Relaxed structures: YAg2Si2

In YAg2Si2, every Si atom was replaced by Ga or Pb. Each began in the structure of YAg2Si2, and the atoms and the lattice relaxed within its symmetry.

YAg2Si2 (I4/mmm), relaxed in PBEsol (VASP):
{"group": "I4/mmm", "cell": {"a": 4.096, "c": 10.64}, "sites": [["Ag", "4d", 0, 0.5, 0.25], ["Si", "4e", 0, 0, 0.3928], ["Y", "2a", 0, 0, 0]]}

YAg2Si2 (I4/mmm), relaxed in SCAN+rVV10 (VASP):
{"group": "I4/mmm", "cell": {"a": 4.118, "c": 10.581}, "sites": [["Ag", "4d", 0, 0.5, 0.25], ["Si", "4e", 0, 0, 0.3925], ["Y", "2a", 0, 0, 0]]}

YAg2Si2 (I4/mmm), relaxed in HSE06 (VASP):
{"group": "I4/mmm", "cell": {"a": 4.135, "c": 10.77}, "sites": [["Ag", "4d", 0, 0.5, 0.25], ["Si", "4e", 0, 0, 0.3942], ["Y", "2a", 0, 0, 0]]}

YAg2Si2 (I4/mmm), relaxed in BLYP (SIESTA):
{"group": "I4/mmm", "cell": {"a": 4.259, "c": 11.001}, "sites": [["Ag", "4d", 0, 0.5, 0.25], ["Si", "4e", 0, 0, 0.3945], ["Y", "2a", 0, 0, 0]]}

YAg2Ga2 (I4/mmm), relaxed in PBEsol (VASP):
{"group": "I4/mmm", "cell": {"a": 4.226, "c": 10.65}, "sites": [["Ag", "4d", 0, 0.5, 0.25], ["Ga", "4e", 0, 0, 0.3883], ["Y", "2a", 0, 0, 0]]}

YAg2Ga2 (I4/mmm), relaxed in SCAN+rVV10 (VASP):
{"group": "I4/mmm", "cell": {"a": 4.238, "c": 10.625}, "sites": [["Ag", "4d", 0, 0.5, 0.25], ["Ga", "4e", 0, 0, 0.3881], ["Y", "2a", 0, 0, 0]]}

YAg2Pb2 (I4/mmm), unstable to distortion according to a learned potential, relaxed in PBEsol (VASP):
{"group": "I4/mmm", "cell": {"a": 4.319, "c": 13.095}, "sites": [["Ag", "4d", 0, 0.5, 0.25], ["Pb", "4e", 0, 0, 0.3893], ["Y", "2a", 0, 0, 0]]}

YAg2Pb2 (I4/mmm), unstable to distortion according to a learned potential, relaxed in SCAN+rVV10 (VASP):
{"group": "I4/mmm", "cell": {"a": 4.318, "c": 13.117}, "sites": [["Ag", "4d", 0, 0.5, 0.25], ["Pb", "4e", 0, 0, 0.3901], ["Y", "2a", 0, 0, 0]]}

YAg2Pb2 (I4/mmm), unstable to distortion according to a learned potential, relaxed in HSE06 (VASP):
{"group": "I4/mmm", "cell": {"a": 4.364, "c": 13.302}, "sites": [["Ag", "4d", 0, 0.5, 0.25], ["Pb", "4e", 0, 0, 0.3908], ["Y", "2a", 0, 0, 0]]}

YAg2Pb2 (I4/mmm), unstable to distortion according to a learned potential, relaxed in BLYP (SIESTA) (doubtful: it relaxed to a cell whose proportions differ from the given one's by over 8%):
{"group": "I4/mmm", "cell": {"a": 4.348, "c": 14.87}, "sites": [["Ag", "4d", 0, 0.5, 0.25], ["Pb", "4e", 0, 0, 0.3953], ["Y", "2a", 0, 0, 0]]}

YAg2Ga2 (I4/mmm), held on the lattice of YAg2Si2, relaxed in r2SCAN (VASP):
{"group": "I4/mmm", "cell": {"a": 4.134, "c": 10.751}, "sites": [["Ag", "4d", 0, 0.5, 0.25], ["Ga", "4e", 0, 0, 0.3909], ["Y", "2a", 0, 0, 0]]}

YAg2Ga2 (I4/mmm), held on the lattice of YAg2Si2, relaxed in PBEsol (VASP):
{"group": "I4/mmm", "cell": {"a": 4.096, "c": 10.64}, "sites": [["Ag", "4d", 0, 0.5, 0.25], ["Ga", "4e", 0, 0, 0.3905], ["Y", "2a", 0, 0, 0]]}

YAg2Ga2 (I4/mmm), held on the lattice of YAg2Si2, relaxed in SCAN+rVV10 (VASP):
{"group": "I4/mmm", "cell": {"a": 4.118, "c": 10.581}, "sites": [["Ag", "4d", 0, 0.5, 0.25], ["Ga", "4e", 0, 0, 0.39], ["Y", "2a", 0, 0, 0]]}
